Relaxed point defects in BP (P63mc)

Each is one defect in a periodic cell, named by the atoms that it adds and removes. Nearby atoms may have rearranged, and its site needn't be the most stable one. Unless it was free, the lattice is the bulk crystal's, which may come from another functional.

H in place of one P atom (B36HP35, charge -1, atomic moments summing to 0.4 μB), relaxed in HSE06:
72
Lattice="9.5742 0 0 4.7871 8.2915 0 0 0 10.5903" pbc="T T T"
B 3.196 1.835 0.015
B 6.402 1.836 0.009
B 4.798 4.603 0.017
B 7.996 4.598 0.016
B 11.175 4.6 0.014
B 6.394 7.376 0.018
B 9.583 7.366 0.009
B 12.777 7.378 0.009
H 9.611 1.86 1.106
P 3.164 1.843 1.999
P 6.427 1.849 1.988
P 4.795 4.601 1.999
P 8.006 4.589 2.001
P 11.167 4.575 1.996
P 6.388 7.387 2.004
P 9.579 7.362 1.989
P 12.799 7.387 1.99
B 7.973 6.437 2.64
B 11.189 6.442 2.648
B 7.865 0.843 2.741
B 4.798 0.924 2.65
B 3.201 3.682 2.663
B 6.4 3.685 2.659
B 9.582 3.864 2.75
B 4.803 6.448 2.662
B 1.751 0.827 2.752
P 1.606 0.906 4.642
P 4.793 0.921 4.631
P 7.988 0.916 4.646
P 3.197 3.679 4.645
P 6.394 3.682 4.641
P 9.577 3.692 4.641
P 4.798 6.444 4.643
P 7.984 6.443 4.628
P 11.18 6.442 4.63
B 3.196 1.835 5.312
B 6.387 1.838 5.307
B 9.584 1.841 5.309
B 4.792 4.598 5.308
B 7.979 4.604 5.316
B 11.176 4.601 5.313
B 6.39 7.357 5.316
B 9.58 7.364 5.297
B 12.772 7.36 5.308
P 3.206 1.841 7.289
P 6.389 1.841 7.285
P 9.588 1.842 7.29
P 4.795 4.602 7.294
P 7.985 4.605 7.291
P 11.184 4.607 7.289
P 6.391 7.363 7.291
P 9.584 7.367 7.284
P 12.776 7.363 7.285
B 1.621 0.915 7.946
B 7.984 0.916 7.941
B 9.589 3.698 7.946
B 4.802 0.921 7.957
B 3.204 3.684 7.964
B 6.395 3.683 7.961
B 4.799 6.448 7.963
B 7.992 6.449 7.957
B 11.184 6.45 7.957
P 1.611 0.92 9.918
P 4.8 0.922 9.942
P 7.998 0.926 9.917
P 3.203 3.682 9.948
P 6.399 3.685 9.946
P 9.589 3.686 9.918
P 7.988 6.446 9.941
P 11.185 6.448 9.942
P 4.803 6.452 9.947
B 9.592 1.844 10.505

H in place of one P atom (B36HP35, charge -4), relaxed in HSE06:
72
Lattice="9.5742 0 0 4.7871 8.2915 0 0 0 10.5903" pbc="T T T"
B 3.163 1.839 0.006
B 6.383 1.84 0.022
B 4.778 4.613 0.011
B 7.982 4.597 0.02
B 11.147 4.597 0.013
B 6.373 7.391 0.012
B 9.562 7.373 -0.001
B 12.76 7.392 0.014
P 3.127 1.84 1.986
P 6.376 1.829 2.006
P 4.77 4.609 1.991
P 8.001 4.593 2.007
P 11.114 4.591 1.999
P 6.37 7.405 1.994
P 9.57 7.37 1.977
P 12.769 7.415 2
H 10.164 1.472 2.348
B 4.742 0.952 2.615
B 3.166 3.69 2.64
B 6.379 3.688 2.638
B 7.955 6.448 2.619
B 11.202 6.433 2.602
B 4.783 6.464 2.643
B 1.583 0.916 2.695
B 7.708 0.794 2.796
B 9.555 3.907 2.754
P 4.813 0.931 4.596
P 7.983 0.93 4.61
P 3.18 3.684 4.622
P 6.392 3.686 4.626
P 9.583 3.696 4.6
P 7.987 6.437 4.605
P 4.786 6.459 4.628
P 11.183 6.462 4.585
P 1.606 0.928 4.651
B 3.209 1.835 5.297
B 6.4 1.846 5.301
B 9.606 1.855 5.34
B 4.784 4.603 5.292
B 7.98 4.597 5.301
B 11.169 4.615 5.296
B 6.391 7.363 5.297
B 9.576 7.371 5.276
B 12.766 7.385 5.299
P 3.194 1.843 7.273
P 6.379 1.847 7.278
P 9.582 1.843 7.289
P 4.787 4.609 7.279
P 7.978 4.607 7.274
P 11.166 4.609 7.272
P 6.386 7.37 7.273
P 9.575 7.372 7.267
P 12.767 7.379 7.276
B 1.62 0.913 7.949
B 7.981 6.45 7.944
B 11.178 6.453 7.948
B 4.79 0.929 7.95
B 7.958 0.923 7.959
B 3.19 3.69 7.957
B 6.384 3.692 7.963
B 9.578 3.709 7.958
B 4.789 6.458 7.958
P 1.543 0.949 9.936
P 4.782 0.933 9.934
P 8.012 0.955 9.949
P 9.568 3.639 9.95
P 3.177 3.687 9.939
P 6.384 3.687 9.948
P 7.97 6.446 9.93
P 4.782 6.466 9.941
P 11.168 6.452 9.935
B 9.562 1.842 10.479
